Relaxed crystal structures

Ge3F8 (P21/c), relaxed in r2SCAN+rVV10:
{"group": "P2_1/n", "cell": {"a": 4.86, "b": 5.038, "c": 11.698, "beta": 90.79}, "sites": [["Ge", "2a", 0, 0, 0], ["Ge", "4e", 0.5431, 0.5926, 0.1683], ["F", "4e", 0.8394, 0.6952, 0.0584], ["F", "4e", 0.1535, 0.0602, 0.1377], ["F", "4e", 0.7058, 0.1867, 0.0375], ["F", "4e", 0.6607, 0.9202, 0.248]]}

TiGe2F8 (P21/c), relaxed in r2SCAN+rVV10:
{"group": "P2_1/n", "cell": {"a": 4.887, "b": 5.081, "c": 11.827, "beta": 90.81}, "sites": [["Ti", "2a", 0, 0, 0], ["Ge", "4e", 0.5456, 0.5756, 0.1677], ["F", "4e", 0.836, 0.6873, 0.0615], ["F", "4e", 0.1588, 0.0594, 0.1412], ["F", "4e", 0.6962, 0.1919, 0.0402], ["F", "4e", 0.6676, 0.9047, 0.2487]]}

TiGe2F8 (Pc), relaxed in r2SCAN+rVV10:
{"group": "Pc", "cell": {"a": 4.899, "b": 5.128, "c": 13.045, "beta": 111.49}, "sites": [["Ti", "2a", 0, 0.2466, 0], ["Ge", "2a", 0.3217, 0.3047, 0.3064], ["Ge", "2a", 0.5889, 0.2528, 0.6469], ["F", "2a", 0.019, 0.2809, 0.1539], ["F", "2a", 0.0548, 0.1972, 0.8734], ["F", "2a", 0.2408, 0.0701, 0.5625], ["F", "2a", 0.3734, 0.4455, 0.0586], ["F", "2a", 0.4084, 0.3535, 0.7496], ["F", "2a", 0.5826, 0.1578, 0.256], ["F", "2a", 0.6768, 0.0551, 0.9722], ["F", "2a", 0.8047, 0.4513, 0.4612]]}

Ge2NbOF7 (Pc), relaxed in r2SCAN+rVV10:
{"group": "Pc", "cell": {"a": 4.942, "b": 5.178, "c": 13.315, "beta": 110.8}, "sites": [["Nb", "2a", 0.995, 0.275, 0], ["Ge", "2a", 0.4157, 0.3358, 0.3431], ["Ge", "2a", 0.6181, 0.1602, 0.6727], ["F", "2a", -0.0186, 0.3119, 0.1408], ["F", "2a", 0.0653, 0.147, 0.8768], ["F", "2a", 0.2463, 0.0641, 0.5757], ["F", "2a", 0.3712, 0.4323, 0.048], ["F", "2a", 0.428, 0.3427, 0.7526], ["F", "2a", 0.5893, 0.1522, 0.2551], ["F", "2a", 0.6752, 0.0384, 0.9685], ["O", "2a", 0.7845, 0.4514, 0.4333]]}

SnGe2F8 (P21/c), relaxed in r2SCAN+rVV10:
{"group": "P2_1/n", "cell": {"a": 4.933, "b": 5.154, "c": 11.959, "beta": 91.28}, "sites": [["Sn", "2a", 0, 0, 0], ["Ge", "4e", 0.546, 0.566, 0.1676], ["F", "4e", 0.8439, 0.6715, 0.0645], ["F", "4e", 0.1655, 0.0633, 0.1481], ["F", "4e", 0.6764, 0.1928, 0.0417], ["F", "4e", 0.679, 0.8928, 0.2473]]}

Ge5NbOF15 (P1), relaxed in r2SCAN+rVV10:
{"group": "P1", "cell": {"a": 4.888, "b": 5.105, "c": 13.005, "alpha": 90.27, "beta": 111.26, "gamma": 89.47}, "sites": [["Nb", "1a", 0.9951, 0.2787, 0.0015], ["Ge", "1a", 0.013, 0.7524, 0.5046], ["Ge", "1a", 0.4032, 0.3458, 0.3452], ["Ge", "1a", 0.4008, 0.6634, 0.835], ["Ge", "1a", 0.6211, 0.1577, 0.6661], ["Ge", "1a", 0.6339, 0.8436, 0.1799], ["F", "1a", 0.9928, 0.3243, 0.1483], ["F", "1a", 0.0581, 0.1478, 0.8737], ["F", "1a", 0.2486, 0.9369, 0.08], ["F", "1a", 0.3759, 0.4357, 0.0497], ["F", "1a", 0.672, 0.0435, 0.9724], ["O", "1a", 0.7787, 0.5543, 0.9323], ["F", "1a", 0.9845, 0.6938, 0.6343], ["F", "1a", 0.0392, 0.8114, 0.3737], ["F", "1a", 0.2305, 0.0555, 0.5623], ["F", "1a", 0.7979, 0.4489, 0.4459], ["F", "1a", 0.343, 0.5649, 0.5424], ["F", "1a", 0.6835, 0.9411, 0.4658], ["F", "1a", 0.4229, 0.3316, 0.7495], ["F", "1a", 0.4345, 0.6626, 0.2623], ["F", "1a", 0.5989, 0.1679, 0.2596], ["F", "1a", 0.5907, 0.8418, 0.7482]]}

Ge2NbF9 (P-3c1), relaxed in r2SCAN+rVV10:
{"group": "P-3c1", "cell": {"a": 5.406, "c": 14.436}, "sites": [["Nb", "2b", 0, 0, 0], ["Ge", "4d", "1/3", "2/3", 0.1703], ["F", "6f", 0.5597, 0, 0.25], ["F", "12g", 0.3211, 0.1005, 0.0776]]}

Ge2WO2F6 (Pc), relaxed in r2SCAN+rVV10:
{"group": "Pc", "cell": {"a": 4.947, "b": 5.206, "c": 13.413, "beta": 112.98}, "sites": [["W", "2a", 0.015, 0.3055, 0], ["Ge", "2a", 0.4267, 0.2417, 0.3569], ["Ge", "2a", 0.5961, 0.1775, 0.6711], ["F", "2a", 0.9468, 0.2938, 0.1271], ["F", "2a", 0.0329, 0.1775, 0.8714], ["F", "2a", 0.2166, 0.0386, 0.5597], ["O", "2a", 0.3461, 0.4609, 0.0471], ["F", "2a", 0.3931, 0.3164, 0.7428], ["F", "2a", 0.5888, 0.1552, 0.254], ["F", "2a", 0.649, 0.044, 0.949], ["O", "2a", 0.7726, 0.4398, 0.4363]]}

Ge2NbOF7 (P21), relaxed in r2SCAN+rVV10:
{"group": "P2_1", "cell": {"a": 4.937, "b": 5.177, "c": 12.478, "beta": 89.02}, "sites": [["Nb", "2a", 0.7354, 0.275, 0.7464], ["Ge", "2a", 0.3161, 0.662, 0.5864], ["Ge", "2a", 0.19, 0.8399, 0.9169], ["F", "2a", 0.5843, 0.3152, 0.8883], ["F", "2a", 0.9336, 0.1468, 0.6258], ["F", "2a", 0.9069, 0.9349, 0.8238], ["F", "2a", 0.0624, 0.4336, 0.7957], ["F", "2a", 0.4467, 0.0379, 0.7171], ["F", "2a", 0.581, 0.8446, 0.5029], ["F", "2a", 0.0783, 0.1529, 1.0001], ["O", "2a", 0.5885, 0.5465, 0.6797]]}

Ge2NbOF7 (Pc), relaxed in r2SCAN+rVV10:
{"group": "Pc", "cell": {"a": 8.246, "b": 5.61, "c": 7.87, "beta": 88.9}, "sites": [["Nb", "2a", 0, -0.0157, 0.09], ["O", "2a", 0.0095, 0.0314, 0.3132], ["F", "2a", 0.1579, 0.2696, 0.0274], ["F", "2a", 0.2058, 0.8243, 0.0689], ["F", "2a", 0.8851, 0.6999, 0.0856], ["F", "2a", 0.8259, 0.2014, 0.0501], ["Ge", "2a", 0.3535, 0.8209, 0.3979], ["Ge", "2a", 0.6173, 0.6103, 0.7485], ["F", "2a", 0.4706, 0.7984, 0.6063], ["F", "2a", 0.4044, 0.4886, 0.373], ["F", "2a", 0.6288, 1.1347, 0.3795]]}
